Relaxed crystal structures

CsRb2Br2Cl (I4/mmm), relaxed in r2SCAN+rVV10:
{"group": "I4/mmm", "cell": {"a": 4.857, "c": 20.647}, "sites": [["Cs", "2a", 0, 0, 0], ["Rb", "4e", 0, 0, 0.3366], ["Br", "4e", 0, 0, 0.1713], ["Cl", "2b", 0, 0, 0.5]]}

Ca3SiBr2 (I4/mmm), relaxed in r2SCAN+rVV10:
{"group": "I4/mmm", "cell": {"a": 4.234, "c": 18.675}, "sites": [["Ca", "2a", 0, 0, 0], ["Ca", "4e", 0, 0, 0.3522], ["Br", "4e", 0, 0, 0.1853], ["Si", "2b", 0, 0, 0.5]]}

La3SiBr2 (I4/mmm), relaxed in r2SCAN+rVV10:
{"group": "I4/mmm", "cell": {"a": 4.337, "c": 18.5}, "sites": [["La", "2a", 0, 0, 0], ["La", "4e", 0, 0, 0.3435], ["Br", "4e", 0, 0, 0.168], ["Si", "2b", 0, 0, 0.5]]}

LiLa2I3 (I4/mmm), relaxed in r2SCAN+rVV10:
{"group": "I4/mmm", "cell": {"a": 4.406, "c": 19.649}, "sites": [["Li", "2a", 0, 0, 0], ["La", "4e", 0, 0, 0.3122], ["I", "4e", 0, 0, 0.1415], ["I", "2b", 0, 0, 0.5]]}

LiY2I3 (I4/mmm), relaxed in r2SCAN+rVV10:
{"group": "I4/mmm", "cell": {"a": 3.974, "c": 23.7}, "sites": [["Li", "2a", 0, 0, 0], ["Y", "4e", 0, 0, 0.2968], ["I", "4e", 0, 0, 0.1353], ["I", "2b", 0, 0, 0.5]]}

LiSc2I2Br (I4/mmm), relaxed in r2SCAN+rVV10:
{"group": "I4/mmm", "cell": {"a": 3.717, "c": 22.801}, "sites": [["Li", "2a", 0, 0, 0], ["Sc", "4e", 0, 0, 0.2904], ["I", "4e", 0, 0, 0.1405], ["Br", "2b", 0, 0, 0.5]]}

ScI (P4/nmm), relaxed in r2SCAN+rVV10:
{"group": "P4/nmm", "origin": 2, "cell": {"a": 3.723, "c": 8.295}, "sites": [["Sc", "2c", 0.25, 0.25, 0.1091], ["I", "2c", 0.25, 0.25, 0.7002]]}

LiNd2I3 (I4/mmm), relaxed in r2SCAN:
{"group": "I4/mmm", "cell": {"a": 4.169, "c": 23.448}, "sites": [["Li", "2a", 0, 0, 0], ["Nd", "4e", 0, 0, 0.2996], ["I", "4e", 0, 0, 0.1354], ["I", "2b", 0, 0, 0.5]]}

LiLu2I3 (I4/mmm), relaxed in r2SCAN:
{"group": "I4/mmm", "cell": {"a": 3.881, "c": 24.947}, "sites": [["Li", "2a", 0, 0, 0], ["Lu", "4e", 0, 0, 0.292], ["I", "4e", 0, 0, 0.1401], ["I", "2b", 0, 0, 0.5]]}

LiY2I3 (I4/mmm), relaxed in r2SCAN:
{"group": "I4/mmm", "cell": {"a": 3.984, "c": 24.616}, "sites": [["Li", "2a", 0, 0, 0], ["Y", "4e", 0, 0, 0.2954], ["I", "4e", 0, 0, 0.138], ["I", "2b", 0, 0, 0.5]]}

LiY2Br3 (I4/mmm), relaxed in r2SCAN:
{"group": "I4/mmm", "cell": {"a": 3.768, "c": 22.471}, "sites": [["Li", "2a", 0, 0, 0], ["Y", "4e", 0, 0, 0.3037], ["Br", "4e", 0, 0, 0.1311], ["Br", "2b", 0, 0, 0.5]]}

LiAc2I3 (I4/mmm), relaxed in r2SCAN:
{"group": "I4/mmm", "cell": {"a": 4.486, "c": 22.625}, "sites": [["Li", "2a", 0, 0, 0], ["Ac", "4e", 0, 0, 0.3107], ["I", "4e", 0, 0, 0.1256], ["I", "2b", 0, 0, 0.5]]}

NaY2I2Cl (I4/mmm), relaxed in r2SCAN+rVV10:
{"group": "I4/mmm", "cell": {"a": 3.894, "c": 24.364}, "sites": [["Na", "2a", 0, 0, 0], ["Y", "4e", 0, 0, 0.2969], ["I", "4e", 0, 0, 0.1347], ["Cl", "2b", 0, 0, 0.5]]}

LiTh2I3 (I4/mmm), relaxed in r2SCAN+rVV10:
{"group": "I4/mmm", "cell": {"a": 3.849, "c": 26.424}, "sites": [["Li", "2a", 0, 0, 0], ["Th", "4e", 0, 0, 0.301], ["I", "4e", 0, 0, 0.1237], ["I", "2b", 0, 0, 0.5]]}

YI (P4/nmm), relaxed in r2SCAN+rVV10:
{"group": "P4/nmm", "origin": 2, "cell": {"a": 3.916, "c": 8.8}, "sites": [["Y", "2c", 0.25, 0.25, 0.1283], ["I", "2c", 0.25, 0.25, 0.6825]]}
